Relaxed structures: P-3m1 Cs2PtC2(11-20) on P3221 SiO2(10-10)

1 cell of Cs2PtC2(11-20) on 2 of SiO2(10-10), with [0001] along [0001]; the film is strained by +3.5% and −0.2% in the plane and −1.4% along its normal. The learned potential PET-MAD placed the film on the substrate, for up to three pairs of terminations. DFT then relaxed up to 6 Å on each side of the interface, with the rest of the substrate held and the rest of the film rigid, and the same atoms of each slab alone.

The interface (16 C, 16 Cs, 60 O, 8 Pt and 30 Si atoms), relaxed in r2SCAN+rVV10:
130
Lattice="0 5.3827 0 -9.748 0 0 0 0 56" pbc="T T F"
O -5.275 4.505 6.845
O -0.401 4.505 6.845
Si -4.905 3.753 8.096
Si -0.031 3.753 8.096
O -5.613 2.419 8.638
O -0.739 2.419 8.638
O -8.673 4.196 9.192
O -3.799 4.196 9.192
O -7.62 1.178 9.782
O -2.746 1.178 9.782
Si -6.153 1.794 10.028
Si -1.279 1.794 10.028
Si -8.588 5.38 10.304
Si -3.714 5.38 10.304
O -5.193 0.599 10.534
O -0.319 0.599 10.534
O -6.186 2.972 11.13
O -1.312 2.972 11.13
O -8.052 4.76 11.687
O -3.178 4.76 11.687
Si -7.129 3.579 12.29
Si -2.255 3.579 12.29
O -8.072 2.396 12.855
O -3.198 2.396 12.855
O -6.204 4.193 13.455
O -1.33 4.193 13.455
O -5.219 1.19 14.024
O -0.345 1.19 14.024
Si -8.616 1.794 14.249
Si -3.742 1.794 14.249
Si -6.179 0 14.55
Si -1.305 0 14.55
O -7.656 0.604 14.775
O -2.782 0.604 14.775
O -8.641 2.984 15.344
O -3.767 2.984 15.344
O -5.636 4.779 15.942
O -0.762 4.779 15.942
Si -9.575 3.588 16.51
Si -4.701 3.588 16.51
O -5.636 2.398 17.078
O -0.762 2.398 17.078
O -8.641 4.193 17.676
O -3.767 4.193 17.676
O -7.656 1.19 18.245
O -2.782 1.19 18.245
Si -6.179 1.794 18.471
Si -1.305 1.794 18.471
Si -8.616 0 18.771
Si -3.742 0 18.771
O -5.219 0.604 18.997
O -0.345 0.604 18.997
O -6.204 2.984 19.565
O -1.33 2.984 19.565
O -8.073 4.779 20.163
O -3.199 4.779 20.163
Si -7.138 3.588 20.731
Si -2.264 3.588 20.731
O -8.073 2.398 21.299
O -3.199 2.398 21.299
O -6.204 4.193 21.897
O -1.33 4.193 21.897
O -5.219 1.19 22.466
O -0.345 1.19 22.466
Si -8.616 1.794 22.692
Si -3.742 1.794 22.692
Si -6.16 5.38 22.991
Si -1.3 5.376 22.978
O -7.633 0.613 23.201
O -2.772 0.608 23.215
O -8.732 3.011 23.753
O -3.784 2.952 23.832
O -0.781 4.713 24.341
O -5.57 4.819 24.381
Si -9.542 3.63 25.003
Si -4.68 3.621 25.011
O -9.07 1.122 25.421
O -5.695 2.537 25.641
O -0.842 2.924 26.078
O -8.389 4.128 26.062
O -3.738 4.146 26.215
O -1.962 0.604 26.386
Si -8.247 0.271 26.539
Si -0.596 1.385 26.469
O -6.783 0.606 26.984
Si -5.732 1.891 27.137
Si -3.206 5.327 27.191
O -4.343 1.063 27.327
O -9.388 0.743 27.7
O -6.141 2.77 28.366
Cs -8.876 3.188 29.335
Pt -2.477 4.701 29.278
C -2.418 1.38 29.401
C -2.441 2.648 29.367
Cs -5.798 5.269 29.779
Cs -4.361 2.629 32.236
Cs -0.991 0.39 32.321
C -7.601 0.827 32.411
C -7.604 2.103 32.405
Pt -7.608 4.153 32.433
Cs -5.992 0.279 35.103
C -2.784 0.894 35.104
C -2.68 2.166 35.103
Cs -9.21 2.759 35.104
Pt -2.734 4.225 35.103
Cs -1.118 0.279 37.884
C -7.658 0.894 37.885
C -7.554 2.166 37.884
Cs -4.336 2.759 37.884
Pt -7.608 4.225 37.884
Cs -5.992 0.279 40.664
C -2.784 0.894 40.666
C -2.68 2.166 40.664
Cs -9.21 2.759 40.665
Pt -2.734 4.225 40.664
Cs -1.118 0.279 43.445
C -7.658 0.894 43.446
C -7.554 2.166 43.445
Cs -4.336 2.759 43.446
Pt -7.608 4.225 43.445
Cs -5.931 0.292 46.127
Cs -9.289 2.75 46.121
C -2.728 0.887 46.437
C -2.749 2.164 46.437
Pt -2.739 4.22 46.453
C -7.595 0.859 48.761
C -7.638 2.134 48.761
Pt -7.619 4.192 48.76
Cs -0.842 0.405 49.142
Cs -4.631 2.628 49.136

The strained slab of P-3m1 Cs2PtC2(11-20) alone (16 C, 16 Cs and 8 Pt atoms), relaxed in r2SCAN+rVV10:
40
Lattice="0 5.3827 0 -9.748 0 0 0 0 33.6" pbc="T T F"
Cs -5.691 0.411 6.994
Cs -9.482 2.616 6.995
C -2.688 0.867 7.286
C -2.74 2.144 7.287
Pt -2.714 4.197 7.305
C -7.583 0.898 9.669
C -7.596 2.177 9.67
Pt -7.589 4.228 9.667
Cs -1.062 0.28 9.944
Cs -4.369 2.778 9.944
Cs -5.975 0.293 12.635
C -2.768 0.909 12.636
C -2.664 2.18 12.635
Cs -9.193 2.774 12.635
Pt -2.717 4.239 12.635
Cs -1.101 0.293 15.415
C -7.642 0.909 15.417
C -7.538 2.18 15.415
Cs -4.319 2.774 15.416
Pt -7.591 4.239 15.415
Cs -5.975 0.293 18.196
C -2.768 0.909 18.197
C -2.664 2.18 18.196
Cs -9.193 2.774 18.197
Pt -2.717 4.239 18.196
Cs -1.101 0.293 20.977
C -7.642 0.909 20.978
C -7.538 2.18 20.977
Cs -4.319 2.774 20.977
Pt -7.591 4.239 20.977
Cs -5.914 0.307 23.659
Cs -9.272 2.765 23.652
C -2.712 0.902 23.969
C -2.732 2.179 23.968
Pt -2.722 4.235 23.984
C -7.578 0.874 26.292
C -7.621 2.148 26.293
Pt -7.603 4.207 26.292
Cs -0.825 0.419 26.673
Cs -4.615 2.643 26.668

The interface (16 C, 16 Cs, 60 O, 8 Pt and 30 Si atoms), relaxed in r2SCAN+rVV10:
130
Lattice="0 5.3827 0 -9.748 0 0 0 0 56" pbc="T T F"
O -8.764 3.945 7.082
O -3.89 3.945 7.082
O -6.995 0.761 7.32
O -2.122 0.761 7.32
Si -8.28 5.165 7.871
Si -3.406 5.165 7.871
Si -5.91 1.584 8.089
Si -1.036 1.584 8.089
O -9.342 1.032 8.177
O -4.468 1.032 8.177
O -6.19 2.802 9.033
O -1.316 2.802 9.033
O -7.778 4.863 9.435
O -2.904 4.863 9.435
Si -7.112 3.586 10.131
Si -2.238 3.586 10.131
O -8.122 2.469 10.706
O -3.248 2.469 10.706
O -6.176 4.16 11.317
O -1.302 4.16 11.317
O -5.216 1.18 11.84
O -0.342 1.18 11.84
Si -8.619 1.802 12.085
Si -3.745 1.802 12.085
Si -6.179 0 12.386
Si -1.305 0 12.386
O -7.656 0.604 12.612
O -2.782 0.604 12.612
O -8.641 2.984 13.18
O -3.767 2.984 13.18
O -5.636 4.779 13.778
O -0.762 4.779 13.778
Si -9.575 3.588 14.346
Si -4.701 3.588 14.346
O -5.636 2.398 14.915
O -0.762 2.398 14.915
O -8.641 4.193 15.513
O -3.767 4.193 15.513
O -7.656 1.19 16.081
O -2.782 1.19 16.081
Si -6.179 1.794 16.307
Si -1.305 1.794 16.307
Si -8.616 0 16.607
Si -3.742 0 16.607
O -5.219 0.604 16.833
O -0.345 0.604 16.833
O -6.204 2.984 17.401
O -1.33 2.984 17.401
O -8.073 4.779 17.999
O -3.199 4.779 17.999
Si -7.138 3.588 18.567
Si -2.264 3.588 18.567
O -8.073 2.398 19.136
O -3.199 2.398 19.136
O -6.204 4.193 19.734
O -1.33 4.193 19.734
O -5.219 1.19 20.302
O -0.345 1.19 20.302
Si -8.616 1.794 20.528
Si -3.742 1.794 20.528
Si -6.179 0 20.828
Si -1.305 0 20.828
O -7.656 0.604 21.054
O -2.782 0.604 21.054
O -8.641 2.984 21.622
O -3.767 2.984 21.622
O -5.64 4.775 22.224
O -0.75 4.781 22.216
Si -9.634 3.538 22.777
Si -4.704 3.575 22.784
O -5.645 2.339 23.247
O -0.862 2.403 23.363
O -8.752 4.07 24.023
O -3.818 4.13 24
O -7.692 1.051 24.258
O -2.836 1.138 24.376
Si -6.236 1.669 24.569
Si -1.425 1.811 24.771
Si -8.691 5.38 24.944
Si -3.76 5.38 25.045
O -5.302 0.525 25.204
O -0.351 0.676 25.262
O -6.545 2.877 25.612
O -1.555 2.9 25.95
O -8.044 4.876 26.385
O -3.127 4.925 26.441
Si -7.339 3.498 26.805
O -4.096 2.53 26.896
Si -2.79 3.383 26.983
O -7.469 2.946 28.22
Cs -5.108 0.802 28.695
C -2.011 0.19 29.24
C -1.995 1.459 29.24
Pt -2.023 3.519 29.154
Cs -8.661 0.259 29.345
C -6.932 0.306 32.086
C -6.92 1.585 32.072
Cs -0.373 2.329 32.143
Pt -6.933 3.636 32.082
Cs -3.767 5.044 32.095
C -1.993 0.358 34.842
C -2.097 1.629 34.841
Cs -5.315 2.222 34.842
Pt -2.043 3.688 34.841
Cs -8.533 5.125 34.841
C -6.867 0.358 37.623
C -6.971 1.629 37.622
Cs -0.441 2.222 37.622
Pt -6.917 3.688 37.622
Cs -3.659 5.125 37.622
C -1.993 0.358 40.403
C -2.097 1.629 40.402
Cs -5.315 2.222 40.403
Pt -2.043 3.688 40.402
Cs -8.533 5.125 40.402
C -6.867 0.358 43.184
C -6.971 1.629 43.183
Cs -0.441 2.222 43.183
Pt -6.917 3.688 43.183
Cs -3.659 5.125 43.183
Cs -5.236 2.213 45.859
Cs -8.595 5.138 45.865
C -2.049 0.35 46.175
C -2.028 1.627 46.175
Pt -2.039 3.683 46.191
C -6.931 0.322 48.498
C -6.888 1.597 48.499
Pt -6.906 3.655 48.498
Cs -0.146 2.091 48.874
Cs -3.936 5.251 48.88
